Relaxed structures from a DFT study of the Σ5 (310)[001] symmetric tilt grain boundary in fcc Ir

They can include metastable forms and reference structures, such as a clean host or a free molecule. Learned potentials proposed many of the starting structures, and made any amorphous part.

One form of the boundary (Ir44), relaxed in r2SCAN:
{"group": "Pnma", "cell": {"a": 6.079, "b": 3.845, "c": 27.56}, "sites": [["Ir", "4c", 0.0491, 0.25, 0.3557], ["Ir", "4c", 0.0493, 0.75, 0.0331], ["Ir", "4c", 0.0502, 0.25, 0.5774], ["Ir", "4c", 0.0503, 0.75, 0.8157], ["Ir", "4c", 0.1461, 0.25, 0.8784], ["Ir", "4c", 0.1476, 0.75, 0.5104], ["Ir", "4c", 0.1517, 0.25, 0.098], ["Ir", "4c", 0.1525, 0.75, 0.2895], ["Ir", "4c", 0.1655, 0.75, 0.7285], ["Ir", "4c", 0.2464, 0.25, 0.666], ["Ir", "4c", 0.2489, 0.75, 0.9444]]}

One form of the boundary (Ir40), relaxed in r2SCAN:
{"group": "Pnma", "cell": {"a": 6.079, "b": 3.845, "c": 25.135}, "sites": [["Ir", "4c", 0.0479, 0.75, 0.7067], ["Ir", "4c", 0.0482, 0.25, 0.9166], ["Ir", "4c", 0.0515, 0.75, 0.4634], ["Ir", "4c", 0.0539, 0.25, 0.1577], ["Ir", "4c", 0.1339, 0.75, 0.2265], ["Ir", "4c", 0.1506, 0.25, 0.634], ["Ir", "4c", 0.1523, 0.75, 0.9875], ["Ir", "4c", 0.1532, 0.25, 0.3907], ["Ir", "4c", 0.2497, 0.75, 0.3221], ["Ir", "4c", 0.2498, 0.25, 0.0605]]}

One form of the boundary (Ir120), relaxed in r2SCAN:
120
Lattice="7.69 -6.0794 0 3.845 6.0794 0 0 0 25.1596" pbc="T T T"
Ir 2.891 0.201 0.275
Ir 6.725 0.199 0.271
Ir 10.574 0.205 0.274
Ir 4.806 -1.617 0.871
Ir 8.655 -1.614 0.876
Ir 4.809 4.478 0.866
Ir 6.737 -3.424 1.518
Ir 6.722 2.639 1.508
Ir 2.887 2.652 1.507
Ir 0.966 0.82 2.092
Ir 4.803 0.802 2.104
Ir 8.653 0.816 2.084
Ir 2.896 -0.99 2.704
Ir 6.722 -0.998 2.711
Ir 10.573 -0.97 2.727
Ir 4.799 -2.858 3.274
Ir 8.652 -2.832 3.33
Ir 4.815 3.256 3.317
Ir 6.72 -4.65 3.912
Ir 2.903 1.412 3.942
Ir 6.721 1.416 3.892
Ir 1.016 -0.455 4.443
Ir 8.605 -0.44 4.443
Ir 4.808 -0.524 4.457
Ir 2.893 3.853 5.119
Ir 4.849 2.12 5.647
Ir 8.652 2.168 5.637
Ir 8.616 -3.955 5.654
Ir 2.875 -2.002 6.116
Ir 6.738 -2.009 6.12
Ir 0.934 -0.247 6.892
Ir 4.809 -0.207 6.904
Ir 8.668 -0.229 6.885
Ir 6.725 -4.462 7.397
Ir 2.872 1.62 7.406
Ir 6.744 1.626 7.387
Ir 4.787 3.422 7.947
Ir 4.811 -2.642 7.956
Ir 8.66 -2.63 7.957
Ir 2.878 -0.803 8.597
Ir 6.731 -0.79 8.602
Ir 10.571 -0.794 8.599
Ir 0.958 1.021 9.24
Ir 4.804 1.025 9.246
Ir 8.653 1.014 9.253
Ir 6.729 -3.241 9.812
Ir 2.879 2.845 9.792
Ir 6.73 2.845 9.805
Ir 4.808 -1.409 10.43
Ir 8.651 -1.414 10.428
Ir 4.801 4.655 10.41
Ir 2.875 0.395 11.027
Ir 6.73 0.396 11.03
Ir 10.578 0.394 11.041
Ir 8.651 2.248 11.642
Ir 8.653 -3.84 11.653
Ir 4.802 2.241 11.658
Ir 2.881 -2.035 12.235
Ir 6.73 -2.043 12.263
Ir 2.882 4.035 12.255
Ir 0.961 -0.205 12.854
Ir 4.81 -0.199 12.851
Ir 8.644 -0.201 12.854
Ir 6.726 -4.478 13.446
Ir 2.88 1.614 13.455
Ir 6.729 1.617 13.45
Ir 8.648 -2.652 14.087
Ir 4.813 -2.639 14.087
Ir 4.798 3.424 14.097
Ir 2.882 -0.816 14.664
Ir 6.732 -0.802 14.684
Ir 10.569 -0.82 14.672
Ir 0.962 0.97 15.307
Ir 4.813 0.998 15.291
Ir 8.639 0.99 15.284
Ir 6.72 -3.256 15.897
Ir 2.883 2.832 15.909
Ir 6.736 2.858 15.854
Ir 4.814 -1.416 16.471
Ir 8.632 -1.412 16.522
Ir 4.815 4.65 16.492
Ir 2.93 0.44 17.023
Ir 6.727 0.524 17.037
Ir 10.519 0.455 17.023
Ir 8.642 -3.853 17.699
Ir 2.883 -2.168 18.216
Ir 6.686 -2.12 18.227
Ir 2.919 3.955 18.234
Ir 4.797 2.009 18.7
Ir 8.66 2.002 18.696
Ir 2.867 0.229 19.465
Ir 6.726 0.207 19.484
Ir 10.601 0.247 19.471
Ir 4.791 -1.626 19.966
Ir 8.663 -1.62 19.985
Ir 4.809 4.462 19.977
Ir 6.748 -3.422 20.527
Ir 2.875 2.63 20.537
Ir 6.724 2.642 20.536
Ir 0.964 0.794 21.179
Ir 4.804 0.79 21.182
Ir 8.657 0.803 21.177
Ir 2.882 -1.014 21.833
Ir 6.731 -1.025 21.825
Ir 10.577 -1.021 21.82
Ir 4.805 -2.845 22.384
Ir 8.655 -2.845 22.372
Ir 4.806 3.241 22.392
Ir 6.734 -4.655 22.99
Ir 2.884 1.414 23.007
Ir 6.727 1.409 23.01
Ir 0.957 -0.394 23.621
Ir 4.805 -0.396 23.609
Ir 8.66 -0.395 23.607
Ir 2.884 -2.248 24.222
Ir 6.733 -2.241 24.238
Ir 2.882 3.84 24.232
Ir 8.653 -4.035 24.835
Ir 4.805 2.043 24.843
Ir 8.654 2.035 24.814

One form of the boundary (Ir80), relaxed in r2SCAN:
80
Lattice="3.845 0 0 0 12.1589 0 0 0 25.1279" pbc="T T T"
Ir 2.884 3.329 0.286
Ir 2.884 9.422 0.302
Ir 0.961 1.512 0.911
Ir 0.961 7.621 0.881
Ir 2.884 5.787 1.51
Ir 2.884 11.871 1.546
Ir 0.961 3.965 2.072
Ir 0.961 10.03 2.113
Ir 2.884 2.157 2.732
Ir 2.884 8.228 2.732
Ir 0.961 6.379 3.289
Ir 0.961 0.292 3.399
Ir 2.884 4.596 3.9
Ir 2.884 10.61 3.956
Ir 0.961 2.754 4.419
Ir 0.961 8.701 4.462
Ir 2.884 0.968 5.272
Ir 0.961 5.164 5.627
Ir 0.961 11.244 5.701
Ir 2.884 7.048 6.056
Ir 0.961 2.621 6.866
Ir 0.961 8.833 6.909
Ir 2.884 4.53 7.372
Ir 2.884 10.676 7.428
Ir 0.961 6.372 7.929
Ir 0.961 0.299 8.039
Ir 2.884 2.149 8.596
Ir 2.884 8.237 8.596
Ir 0.961 3.951 9.215
Ir 0.961 10.044 9.256
Ir 2.884 5.792 9.782
Ir 2.884 11.867 9.818
Ir 0.961 1.542 10.447
Ir 0.961 7.592 10.417
Ir 2.884 3.343 11.026
Ir 2.884 9.409 11.042
Ir 0.961 5.173 11.636
Ir 0.961 11.27 11.659
Ir 2.884 6.968 12.233
Ir 2.884 0.907 12.255
Ir 0.961 8.829 12.85
Ir 0.961 2.737 12.866
Ir 2.884 4.538 13.445
Ir 2.884 10.647 13.475
Ir 0.961 0.288 14.11
Ir 0.961 6.372 14.074
Ir 2.884 8.194 14.636
Ir 2.884 2.128 14.677
Ir 0.961 3.931 15.296
Ir 0.961 10.002 15.296
Ir 2.884 5.78 15.853
Ir 2.884 11.867 15.963
Ir 0.961 1.549 16.52
Ir 0.961 7.563 16.464
Ir 2.884 3.458 17.026
Ir 2.884 9.405 16.983
Ir 0.961 11.191 17.836
Ir 2.884 6.994 18.191
Ir 2.884 0.915 18.265
Ir 0.961 5.111 18.62
Ir 2.884 9.538 19.43
Ir 2.884 3.326 19.473
Ir 0.961 7.628 19.936
Ir 0.961 1.483 19.992
Ir 2.884 5.787 20.493
Ir 2.884 11.86 20.603
Ir 0.961 3.922 21.16
Ir 0.961 10.01 21.16
Ir 2.884 2.115 21.82
Ir 2.884 8.208 21.779
Ir 0.961 6.367 22.346
Ir 0.961 0.292 22.382
Ir 2.884 4.567 22.981
Ir 2.884 10.617 23.011
Ir 0.961 2.75 23.606
Ir 0.961 8.816 23.59
Ir 2.884 0.889 24.223
Ir 2.884 6.986 24.2
Ir 0.961 5.191 24.797
Ir 0.961 11.252 24.819

The boundary's supercell (Ir176), relaxed in r2SCAN:
176
Lattice="7.69 6.0794 0 -7.69 6.0794 0 0 0 27.5599" pbc="T T T"
Ir -0.962 2.404 0.365
Ir 2.883 2.403 0.365
Ir -0.962 8.483 0.365
Ir 2.883 8.483 0.365
Ir -6.73 6.692 0.937
Ir -2.885 6.692 0.937
Ir 0.961 6.692 0.937
Ir 4.805 6.693 0.937
Ir -4.807 4.85 1.562
Ir 2.883 4.85 1.562
Ir -0.962 4.85 1.562
Ir -0.962 10.93 1.562
Ir -2.885 3.036 2.182
Ir 0.961 3.036 2.182
Ir -2.885 9.116 2.182
Ir 0.96 9.116 2.182
Ir -0.962 1.204 2.784
Ir -4.807 7.283 2.785
Ir -0.962 7.283 2.785
Ir 2.883 7.283 2.784
Ir -6.73 5.472 3.352
Ir -2.884 5.472 3.352
Ir 0.961 5.472 3.352
Ir 4.805 5.472 3.352
Ir -0.962 3.659 4.002
Ir 2.883 3.66 4.003
Ir -0.962 9.739 4.002
Ir 2.883 9.739 4.002
Ir 0.961 1.808 4.626
Ir -2.884 7.888 4.626
Ir 0.96 7.888 4.626
Ir 4.806 7.888 4.626
Ir -4.807 6.094 5.227
Ir -0.962 6.094 5.227
Ir 2.883 6.094 5.227
Ir 6.728 6.094 5.226
Ir -2.884 4.245 5.727
Ir 0.96 4.246 5.727
Ir 4.806 4.245 5.727
Ir 0.96 10.325 5.727
Ir -0.962 2.439 6.45
Ir 2.883 2.439 6.449
Ir -0.962 8.518 6.45
Ir 2.883 8.518 6.449
Ir -6.729 6.585 6.951
Ir -2.884 6.585 6.951
Ir 0.961 6.584 6.951
Ir 4.806 6.585 6.951
Ir -2.884 3.562 8.131
Ir 0.961 3.562 8.131
Ir -2.883 9.641 8.131
Ir 0.961 9.642 8.132
Ir -4.806 5.497 8.639
Ir -0.961 5.498 8.637
Ir 2.884 5.498 8.637
Ir 6.729 5.498 8.637
Ir 0.962 1.225 9.351
Ir -2.883 7.305 9.351
Ir 0.962 7.305 9.35
Ir 4.807 7.305 9.351
Ir -0.961 3.076 9.855
Ir 2.884 3.077 9.855
Ir -0.961 9.156 9.855
Ir 2.884 9.156 9.855
Ir -2.883 4.869 10.458
Ir 0.962 4.869 10.458
Ir 4.807 4.869 10.458
Ir 0.962 10.949 10.459
Ir -4.806 6.722 11.079
Ir -0.96 6.722 11.079
Ir 2.884 6.722 11.079
Ir 6.729 6.721 11.079
Ir -2.883 2.454 11.729
Ir 0.962 2.454 11.729
Ir -2.883 8.534 11.729
Ir 0.962 8.534 11.729
Ir -4.806 4.266 12.298
Ir -0.961 4.266 12.298
Ir 2.884 4.266 12.298
Ir -0.961 10.345 12.298
Ir -6.728 6.099 12.9
Ir -2.883 6.099 12.9
Ir 0.962 6.099 12.9
Ir 4.807 6.099 12.9
Ir -0.96 1.833 13.519
Ir -4.805 7.913 13.52
Ir -0.96 7.913 13.52
Ir 2.885 7.913 13.519
Ir -2.883 3.676 14.145
Ir 0.962 3.676 14.145
Ir -2.883 9.756 14.145
Ir 0.962 9.755 14.145
Ir -4.805 5.466 14.717
Ir -0.961 5.466 14.717
Ir 2.885 5.467 14.717
Ir 6.73 5.467 14.717
Ir 0.962 1.229 15.342
Ir -2.883 7.309 15.342
Ir 0.962 7.309 15.342
Ir 4.807 7.309 15.342
Ir -0.96 3.043 15.962
Ir 2.885 3.043 15.961
Ir -0.961 9.123 15.962
Ir 2.885 9.123 15.962
Ir -2.883 4.875 16.564
Ir 0.962 4.876 16.564
Ir 4.807 4.876 16.564
Ir 0.962 10.955 16.564
Ir -4.805 6.687 17.132
Ir -0.961 6.687 17.132
Ir 2.884 6.687 17.132
Ir 6.73 6.687 17.132
Ir -2.883 2.419 17.782
Ir 0.962 2.42 17.782
Ir -2.883 8.499 17.782
Ir 0.962 8.499 17.782
Ir -4.806 4.271 18.406
Ir -0.96 4.271 18.406
Ir 2.884 4.271 18.406
Ir -0.961 10.351 18.406
Ir -6.728 6.065 19.006
Ir -2.883 6.065 19.007
Ir 0.962 6.064 19.007
Ir 4.807 6.065 19.007
Ir -0.96 1.834 19.507
Ir -4.806 7.913 19.507
Ir -0.96 7.913 19.507
Ir 2.884 7.913 19.507
Ir -2.883 3.641 20.229
Ir 0.962 3.641 20.23
Ir -2.883 9.72 20.229
Ir 0.962 9.72 20.23
Ir -4.806 5.574 20.731
Ir -0.961 5.575 20.731
Ir 2.884 5.574 20.731
Ir 6.729 5.574 20.731
Ir -0.961 2.517 21.912
Ir 2.883 2.517 21.911
Ir -0.961 8.597 21.911
Ir 2.884 8.597 21.911
Ir -6.729 6.661 22.417
Ir -2.884 6.661 22.417
Ir 0.961 6.661 22.417
Ir 4.806 6.662 22.418
Ir -4.807 4.854 23.131
Ir -0.962 4.854 23.13
Ir 2.883 4.854 23.131
Ir -0.962 10.934 23.131
Ir -2.884 3.003 23.635
Ir 0.961 3.003 23.635
Ir -2.884 9.082 23.635
Ir 0.961 9.083 23.634
Ir -0.962 1.21 24.238
Ir -4.807 7.29 24.238
Ir -0.962 7.29 24.238
Ir 2.883 7.29 24.238
Ir -6.729 5.437 24.859
Ir -2.884 5.437 24.859
Ir 0.96 5.437 24.859
Ir 4.806 5.437 24.859
Ir -0.962 3.625 25.509
Ir 2.883 3.625 25.509
Ir -0.962 9.704 25.509
Ir 2.883 9.705 25.509
Ir 0.961 1.813 26.078
Ir -2.884 7.893 26.078
Ir 0.961 7.893 26.078
Ir 4.806 7.893 26.078
Ir -4.807 6.06 26.68
Ir -0.962 6.06 26.68
Ir 2.883 6.06 26.68
Ir 6.728 6.06 26.68
Ir -2.885 4.246 27.299
Ir 0.96 4.246 27.3
Ir 4.805 4.246 27.299
Ir 0.96 10.325 27.299

The cleaved cell (Ir44), relaxed in r2SCAN:
44
Lattice="3.845 0 0 0 6.0794 0 0 0 40.5599" pbc="T T F"
Ir 0.962 3.649 7.191
Ir 2.884 5.433 7.725
Ir 0.962 1.197 8.256
Ir 2.884 3.013 8.78
Ir 0.962 4.89 9.455
Ir 2.884 0.642 10.05
Ir 0.962 2.427 10.658
Ir 2.884 4.25 11.255
Ir 0.962 0.003 11.863
Ir 2.884 1.823 12.49
Ir 0.962 3.648 13.086
Ir 2.884 5.458 13.677
Ir 0.962 1.227 14.309
Ir 2.884 3.04 14.925
Ir 0.962 4.87 15.518
Ir 2.884 0.602 16.093
Ir 0.962 2.423 16.746
Ir 2.884 4.273 17.364
Ir 0.962 6.069 17.97
Ir 2.884 1.837 18.468
Ir 0.962 3.641 19.191
Ir 2.884 5.579 19.69
Ir 2.884 2.539 20.87
Ir 0.962 0.602 21.369
Ir 2.884 4.877 22.092
Ir 0.962 3.03 22.59
Ir 2.884 1.233 23.196
Ir 0.962 5.462 23.814
Ir 2.884 3.642 24.467
Ir 0.962 1.831 25.042
Ir 2.884 0.001 25.635
Ir 0.962 4.267 26.251
Ir 2.884 2.419 26.883
Ir 0.962 0.608 27.473
Ir 2.884 4.863 28.07
Ir 0.962 3.042 28.697
Ir 2.884 1.21 29.305
Ir 0.962 5.467 29.902
Ir 2.884 3.682 30.51
Ir 0.962 1.85 31.105
Ir 2.884 6.053 31.78
Ir 0.962 4.237 32.303
Ir 2.884 2.393 32.835
Ir 0.962 0.609 33.369
